Relaxed point defects in La3YO6 (Ia-3)

Each is one defect in a periodic cell, named by the atoms that it adds and removes. Nearby atoms may have rearranged, and its site needn't be the most stable one. Unless it was free, the lattice is the bulk crystal's, which may come from another functional.

One La vacancy (La23O48Y8, net moment 1 μB), relaxed in r2SCAN:
79
Lattice="0 0 -11.1918 0 11.1918 0 11.1918 11.1918 -11.1918" pbc="T T T"
La 11.033 19.603 -22.037
O 9.795 18.005 -20.698
O 9.795 15.545 -18.496
O 7.245 18.121 -18.088
O 9.303 12.717 -17.968
O 9.693 20.289 -18.021
La 11.033 13.948 -17.155
La 8.455 10.799 -16.939
La 8.355 16.451 -16.797
La 5.609 13.95 -16.462
La 11.154 19.553 -16.45
O 7.308 12.541 -15.504
O 9.911 15.027 -15.454
O 4.264 7.281 -15.407
O 6.914 9.438 -15.422
O 9.431 18.138 -15.45
O 9.826 9.893 -15.07
O 4.201 12.444 -15.069
O 6.963 15.454 -15.067
La 5.257 5.583 -14.001
Y 8.389 8.418 -13.995
La 6.022 11.179 -14.001
Y 8.389 13.939 -14.007
La 10.812 16.775 -14
O 4.201 9.913 -12.933
O 9.826 12.465 -12.932
O 6.963 18.095 -12.935
O 1.754 12.577 -12.554
O 6.914 12.919 -12.579
O 4.264 15.077 -12.595
O 9.43 15.412 -12.552
O 3.881 6.989 -12.492
O 7.308 9.817 -12.498
O 9.911 18.523 -12.547
La 11.154 13.996 -11.553
La 5.61 8.406 -11.54
La 2.84 10.901 -11.305
La 2.766 5.301 -11.244
La 8.355 17.098 -11.204
La 8.455 11.559 -11.063
La 5.631 13.993 -10.899
O 9.302 9.641 -10.033
O 3.898 12.593 -9.986
O 9.693 13.26 -9.98
O 1.312 3.92 -9.862
O 1.696 7.135 -9.861
O 7.245 15.429 -9.913
O 6.821 7.277 -9.842
O 4.151 9.462 -9.804
O 4.168 4.312 -9.511
O 6.913 12.48 -9.429
O 1.636 10.625 -8.779
Y 2.856 2.864 -8.551
La 0.326 5.583 -8.405
Y 8.375 8.386 -8.412
La 5.189 11.179 -8.405
Y 8.376 13.971 -8.397
La 5.926 16.774 -8.405
Y 2.857 8.3 -8.259
O 1.639 11.731 -8.034
O 6.913 9.878 -7.381
O 4.169 6.853 -7.299
O 4.151 12.895 -7.007
O 6.822 15.08 -6.968
O 1.697 4.031 -6.949
O 1.312 7.245 -6.949
O 3.898 9.764 -6.824
La 5.631 8.365 -5.91
La 2.766 5.864 -5.566
La 2.84 11.457 -5.506
O 1.276 1.662 -4.331
O 3.881 4.177 -4.318
O 1.754 9.78 -4.256
O 1.387 6.85 -3.848
Y 2.786 2.805 -2.824
Y 2.786 8.36 -2.794
La 0.317 11.179 -2.809
O 1.386 4.316 -1.77
O 1.275 9.504 -1.288
